Relaxed structures from a DFT study of an O vacancy near the interface of amorphous SiO2 on β-Ga2O3(-201)

They can include metastable forms and reference structures, such as a clean host or a free molecule. Learned potentials proposed many of the starting structures, and made any amorphous part.

A periodic cell (Ga120O311Si66), relaxed in HSE06:
497
Lattice="10.9108 10.5813 0 -10.2616 10.5813 0 0 0 27.0751" pbc="T T T"
Ga 4.101 6.843 0.308
Ga -6.493 6.869 0.321
Ga -2.273 11.176 0.387
Ga 8.322 11.196 0.382
Ga -0.334 2.914 0.655
Ga 1.746 4.78 0.681
Ga 0.006 13.481 0.652
Ga 2.082 15.365 0.688
O 3.5 5.177 0.835
O -0.489 11.704 0.845
O 3.835 15.769 0.832
O -0.811 1.134 0.852
O -4.771 7.191 0.929
O 5.824 7.189 0.904
O -2.543 9.405 0.923
O 8.051 9.416 0.896
O -1.293 17.115 1.033
O 1.42 3.045 1.103
O -1.622 6.563 1.077
O 1.752 13.632 1.123
O -8.193 10.918 1.228
O 2.372 10.923 1.222
Ga -4.211 8.85 1.35
O 0.173 8.892 1.272
Ga 6.381 8.853 1.314
O 0.493 19.486 1.27
O -7.551 8.016 1.415
O 3.037 8.015 1.374
O -3.324 12.226 1.418
O 7.263 12.243 1.413
O -4.297 4.494 1.477
O -5.454 10.119 1.545
O 5.139 10.125 1.517
O -6.147 12.967 1.483
O 4.439 12.979 1.486
O -3.969 15.061 1.457
O -1.524 3.884 1.587
O -1.189 14.447 1.579
O 0.825 5.997 1.679
O 1.163 16.578 1.692
Ga -5.707 14.679 2.205
Ga 4.878 14.688 2.218
Ga -3.15 3.252 2.311
Ga -4.01 6.118 2.349
Ga -1.551 8.461 2.285
Ga -10.109 10.678 2.281
Ga 0.478 10.669 2.278
Ga -4.948 11.805 2.345
Ga 5.642 11.811 2.333
Ga -2.822 13.822 2.295
Ga -3.675 16.692 2.313
Ga -1.226 19.071 2.282
Ga 1.486 7.557 2.418
Ga -7.063 9.622 2.44
Ga 3.527 9.621 2.404
Ga -7.791 12.691 2.401
Ga 2.799 12.694 2.41
Ga 1.802 18.141 2.445
Ga -0.897 5.478 2.549
Ga -0.566 16.058 2.52
O -3.387 8.01 2.995
O 7.205 8.02 2.964
O 0.786 1.546 3.303
O -8.881 9.326 3.344
O 1.717 9.317 3.324
O -1.053 10.059 3.261
O 9.524 10.079 3.26
O 1.114 12.118 3.305
O 2.974 3.697 3.38
O -5.516 5.692 3.397
O 5.078 5.693 3.363
O -0.544 7.292 3.427
O 3.301 14.277 3.398
O -2.302 15.919 3.431
O -0.219 17.885 3.409
O -2.635 5.334 3.465
O -6.78 11.338 3.47
O 3.81 11.335 3.454
O -4.476 13.461 3.453
O 6.106 13.468 3.464
O -3.891 10.685 3.643
O 6.693 10.699 3.628
O -1.726 12.862 3.648
O -2.053 2.294 3.656
O 0.137 4.391 3.729
O -6.045 8.548 3.698
O 4.543 8.549 3.659
O 0.458 14.973 3.727
O 2.324 6.541 3.774
O 2.644 17.125 3.803
Ga -0.358 2.697 4.199
Ga 1.849 4.827 4.23
Ga 4.048 6.883 4.239
Ga 6.196 9.062 4.237
Ga -2.22 11.188 4.16
Ga 8.357 11.205 4.17
Ga -0.032 13.275 4.184
Ga 2.167 15.409 4.238
Ga -6.544 6.883 4.279
Ga -4.388 9.054 4.274
Ga -9.026 9.421 5.241
Ga 1.571 9.403 5.216
Ga -2.801 5.225 5.306
Ga -0.629 7.307 5.292
Ga -6.829 11.512 5.315
Ga 3.76 11.513 5.298
Ga -4.647 13.651 5.261
Ga 5.933 13.666 5.272
Ga -2.47 15.807 5.269
Ga -0.311 17.906 5.28
O 1.05 7.76 5.85
O 3.24 9.835 5.834
O -2.952 14.131 5.839
O -3.292 3.554 5.87
O -1.11 5.642 5.893
O -7.349 9.833 5.857
O -5.141 11.977 5.87
O 5.435 11.991 5.873
O -0.782 16.231 5.874
O 1.366 18.35 5.859
O 6.605 6.418 5.997
O -1.832 8.491 6.011
O 8.749 8.532 5.968
O -10.185 10.625 6.016
O 0.416 10.595 6.009
O -2.329 11.275 6.035
O 8.23 11.31 6.045
O -0.48 2.81 6.068
O 1.69 4.909 6.089
O -3.983 6.409 6.054
O -6.719 7.02 6.124
O 3.863 7.027 6.081
O -4.541 9.155 6.097
O 6.032 9.177 6.058
O -7.979 12.719 6.089
O 2.615 12.712 6.093
O -0.135 13.375 6.058
O -5.813 14.827 6.053
O 4.784 14.83 6.107
O 2.024 15.483 6.103
Ga -1.156 10.012 7.021
Ga 9.407 10.053 7.024
Ga -1.923 13.022 7.032
Ga 0.715 1.567 7.081
Ga -2.272 2.463 7.078
Ga 2.916 3.667 7.108
Ga -0.063 4.541 7.104
Ga -5.515 5.787 7.122
Ga 5.056 5.795 7.053
Ga 2.098 6.657 7.077
Ga -3.358 7.913 7.122
Ga 7.215 7.949 7.055
Ga -6.334 8.797 7.139
Ga 4.252 8.803 7.1
Ga -4.138 10.923 7.118
Ga 6.435 10.955 7.122
Ga 1.062 12.113 7.064
Ga 3.244 14.241 7.129
Ga 0.275 15.117 7.087
Ga 2.426 17.243 7.092
O 5.472 7.561 8.049
O -1.079 1.225 8.086
O 1.11 3.307 8.144
O 3.285 5.404 8.09
O 0.554 6.077 8.118
O -5.121 7.547 8.114
O -7.893 8.2 8.112
O 2.713 8.189 8.095
O -2.935 9.669 8.085
O 7.628 9.697 8.06
O -5.713 10.36 8.113
O 4.874 10.352 8.112
O -0.715 11.777 8.056
O -3.44 12.444 8.115
O -1.29 14.53 8.119
O 3.607 15.987 8.139
O 0.872 16.657 8.112
O -1.62 3.95 8.166
O 7.109 12.466 8.172
O 1.447 13.878 8.157
O -4.151 15.295 8.235
O -1.979 17.443 8.228
O 0.169 19.549 8.237
O -4.471 4.72 8.343
O -2.305 6.815 8.319
O -0.14 8.943 8.272
O 2.054 11.046 8.332
O -8.537 11.077 8.318
O -6.298 13.195 8.37
O 4.26 13.185 8.402
Ga -2.477 15.769 8.745
Ga -9.055 9.405 8.849
Ga -0.293 17.874 8.804
Ga -2.789 5.146 8.919
Ga -0.61 7.267 8.861
Ga 1.556 9.363 8.882
Ga -4.601 13.634 8.903
Ga -6.862 11.537 8.966
Ga 3.725 11.512 8.988
Ga 5.937 13.646 8.99
Ga -1.23 1.336 9.929
Ga 5.285 7.693 9.902
Ga 7.434 9.842 9.926
Ga -0.781 11.814 9.88
Ga 0.954 3.412 10.02
Ga 3.136 5.5 9.951
Ga -5.288 7.65 9.982
Ga -3.104 9.789 9.951
Ga 1.344 13.946 10.027
Ga 3.463 16.095 9.995
O 4.849 5.974 10.344
O -3.563 8.073 10.422
O 7.005 8.114 10.367
O -1.382 10.205 10.44
O 9.156 10.244 10.396
O -5.755 5.952 10.49
O 0.421 1.76 10.574
O 2.64 3.844 10.552
O 0.832 12.286 10.573
O 2.986 14.439 10.635
O -2.553 15.859 10.61
O 2.062 6.754 10.744
O -0.704 7.282 10.719
O -6.385 8.893 10.695
O 4.206 8.898 10.687
O 1.366 9.393 10.721
O -4.38 13.82 10.735
O -0.407 17.883 10.654
O 1.658 19.988 10.679
O -2.893 5.188 10.79
O -4.243 10.924 10.787
O 6.313 10.951 10.823
O -7.106 11.714 10.781
O 3.499 11.702 10.81
O 5.954 13.813 10.846
O 2.348 17.305 10.806
O -0.19 4.572 10.944
O 0.156 15.071 10.966
O -1.742 12.822 11.212
O 8.647 12.864 11.264
Ga -2.261 17.636 11.543
Ga -2.58 7.01 11.623
Ga -0.302 9.089 11.639
Ga -4.53 15.528 11.648
Ga -0.019 19.754 11.582
Ga 0.592 6.136 11.734
Ga -7.888 8.349 11.748
Ga -1.545 14.7 11.653
Ga 0.791 16.747 11.735
Ga 2.764 8.29 11.795
Ga 6.065 15.487 11.838
Ga -5.913 10.428 11.941
Ga 1.872 11.202 11.901
Ga -8.772 11.276 11.919
Ga -3.827 12.392 11.925
Ga -1.777 4.135 11.984
Ga 4.71 10.412 11.965
Ga 6.751 12.419 11.999
Ga -6.761 13.347 12.015
Ga 3.868 13.357 12.043
O -1.902 8.621 12.476
O 8.688 8.618 12.456
O 4.263 4.363 12.597
O 6.432 6.41 12.553
O -4.213 6.468 12.633
O 10.704 10.74 12.626
O 2.999 9.95 12.709
O -7.637 9.995 12.677
O 0.185 10.702 12.665
O -5.477 12.16 12.721
Ga -1.097 11.908 12.826
O 5.086 12.142 12.801
O -1.177 16.53 12.82
O 1.086 18.47 12.826
O 1.913 2.297 12.943
O 0.789 7.795 12.886
Ga 9.452 11.988 12.911
O 2.205 12.88 12.942
O 4.508 14.982 12.86
O 1.529 5.11 13.029
O -1.62 5.921 12.96
O 3.721 7.148 12.977
O -6.918 7.269 13.011
O -2.945 14.201 12.998
O 5.756 9.297 13.146
O 1.726 15.724 13.067
O -4.871 9.364 13.171
O 7.265 14.256 13.19
O -0.883 3.089 13.325
O -2.75 11.309 13.264
O 7.825 11.288 13.335
Ga -3.094 9.489 13.519
Ga 7.511 9.467 13.53
Ga 3.419 16.264 13.604
Ga 3.244 5.528 13.675
Ga -5.187 7.631 13.743
Ga 5.428 7.555 13.702
O -0.662 13.574 13.723
Ga 0.849 3.561 13.792
Ga 1.202 14.11 13.828
Si -1.712 17.118 14.32
Si -2.173 6.569 14.425
Si -2.131 14.18 14.423
O 7.426 7.708 14.479
O -3.212 7.844 14.527
Si 0.635 7.793 14.534
Si 0.946 18.521 14.455
Si -3.634 3.877 14.842
O -0.818 7.249 15.002
O 0.929 9.314 14.991
O -2.049 15.67 15.04
O -0.417 17.831 14.98
O 1.155 20.023 14.962
O 2.035 17.494 15.081
O 3.95 4.871 15.213
O -2.831 5.264 15.163
O 1.655 6.745 15.235
O -5.784 7.258 15.421
O 4.789 7.437 15.384
O 0.58 4.226 15.453
O -2.574 13.057 15.484
O 7.955 13.145 15.521
O 5.792 14.551 15.54
O 1.037 14.834 15.494
O -1.001 10.895 15.64
O 9.472 10.941 15.743
O 3.443 15.73 15.666
Si 1.827 16.139 15.979
Si 0.502 10.384 16.112
Si 1.251 5.468 16.246
Si 0.712 20.999 16.17
O 1.452 11.698 16.322
O 1.002 1.125 16.425
Si -2.155 11.769 16.399
O 3.512 13.361 16.444
Si 4.464 14.662 16.436
Si 8.364 11.909 16.468
O 2.921 2.943 16.559
Si 3.298 4.529 16.635
Si -5.798 8.028 16.796
Si 4.822 8.17 16.758
O -6.734 9.375 16.858
O 3.866 9.505 16.865
O -3.429 10.892 16.873
O 7.085 11.068 16.995
O 6.357 8.602 17.129
O -4.277 8.464 17.209
O 0.181 6.051 17.308
Si 2.397 12.584 17.33
Si 1.951 2.017 17.416
O 1.255 16.595 17.389
O 0.477 9.54 17.47
O 0.75 20.035 17.453
O -1.403 12.29 17.711
O -1.771 1.859 17.77
O 4.226 4.734 17.982
O -6.457 7.127 17.999
O 4.236 7.304 18.015
Si -3.899 9.799 18.024
Si 6.686 9.874 18.049
O 4.727 15.147 17.963
O -7.305 11.653 18.228
O -2.222 14.719 18.152
O -2.578 4.271 18.315
Si -6.843 10.134 18.297
O 3.283 11.683 18.309
O 1.544 13.549 18.318
Si 3.753 10.153 18.351
O 1.108 2.865 18.507
O -3.869 16.694 18.75
O -1.186 17.009 18.654
Si 4.775 6.016 18.811
O -5.287 10.166 18.829
Si -1.883 13.311 18.85
Si 0.432 16.877 18.762
Si -2.261 2.823 18.95
O -4.282 6.171 18.93
Si -0.098 6.352 18.851
O 5.302 10.155 18.894
Si 5.047 16.487 18.858
Si 0.945 9.206 18.975
O 7.94 9.578 19.037
Si -2.439 16.052 19.047
Si 1.252 19.779 18.968
O -1.683 6.599 19.082
O -8.071 9.451 19.143
O -2.662 9.575 19.05
O 2.528 9.46 19.18
Si -2.868 5.537 19.287
O 0.698 7.659 19.323
O 0.992 18.244 19.37
O -3.241 12.775 19.553
O 7.278 12.846 19.618
O 0.405 5.104 19.726
Si 0.866 14.038 19.717
O 0.786 15.647 19.724
Si 0.455 3.5 19.841
O -0.621 13.421 19.846
O 0.233 20.714 19.834
O -0.094 10.102 19.856
O -1.042 2.904 19.999
Si -1.642 9.821 20.293
Si 8.948 9.847 20.28
O 4.277 6.048 20.357
O 4.472 16.434 20.371
O -2.427 15.586 20.596
O -2.912 4.97 20.789
O -2.198 11.065 21.142
O 8.354 11.078 21.118
Si -3.359 12.168 21.059
Si 7.164 12.152 21.088
O 1.643 13.651 21.055
O 1.234 3.197 21.197
O -1.552 8.578 21.326
O -4.807 11.5 21.309
O 5.719 11.462 21.289
O -1.212 19.192 21.321
O -7.307 10.332 21.711
O 3.232 10.292 21.745
Si 4.364 5.67 21.938
Si -3.008 14.986 21.985
Si 4.578 16.166 21.986
Si -6.186 11.471 22.148
O -6.794 12.945 22.074
O -2.981 13.369 22.065
O -4.566 15.362 22.147
Si -3.463 4.317 22.155
Si 4.37 11.414 22.174
O 3.767 12.892 22.186
O 7.496 13.285 22.182
O 5.883 15.266 22.29
Si 2.299 3.418 22.375
O 3.012 4.866 22.355
Si 2.553 13.923 22.352
O 3.21 15.395 22.399
O 1.174 19.435 22.518
O 0.823 8.775 22.568
Si -0.827 8.635 22.776
Si -8.466 9.848 22.799
Si 2.098 9.768 22.841
Si -0.467 19.292 22.762
O -6.167 6.897 22.924
O 4.51 6.935 22.94
O -2.032 15.571 23.12
O -2.465 4.866 23.289
O 1.439 11.148 23.327
O -9.111 11.246 23.258
O -1.328 7.301 23.549
O -1.38 9.968 23.527
O 9.268 10.06 23.504
O -0.956 17.978 23.572
O 4.803 11.116 23.699
O -5.825 11.214 23.704
O 1.682 13.667 23.718
O 1.524 3.141 23.799
O 3.018 9.191 24.033
O -7.588 9.269 24.018
Si -2.004 16.845 24.111
Si -2.396 6.223 24.163
O -3.917 6.698 24.258
O 6.732 6.706 24.275
Si 0.933 1.756 24.406
Si -5.426 7.246 24.356
Si 5.213 7.219 24.398
Si 1.16 12.294 24.4
O -5.105 8.837 24.525
Si -6.232 9.958 24.616
O 5.486 8.803 24.688
Si 4.347 9.914 24.652
O -0.416 12.171 24.741
O -0.646 1.647 24.766
Si -1.33 10.807 24.9
Si 9.333 10.87 24.897
O -1.934 5.848 25.647
O 4.282 6.684 25.586
O -6.336 6.788 25.592
O -1.532 16.378 25.567
O -2.642 11.283 25.677
O 8.016 11.342 25.667
O -8.584 11.977 25.81
O 1.911 12.019 25.825
O -0.702 9.707 25.933
O 9.947 9.738 25.905
O -6.504 10.457 26.133
O 4.024 10.51 26.122
O 0.2 7.24 26.304
O 1.763 9.387 26.329
O 0.536 17.828 26.3
O -8.776 9.354 26.358
O 0.092 4.652 26.711
Si 0.339 8.786 26.698
Si -8.001 10.733 26.677
Si 2.528 10.767 26.666
O 0.448 15.227 26.711
Si -0.482 16.626 26.745
Si 0.687 19.373 26.696
Si -0.827 6.056 26.78
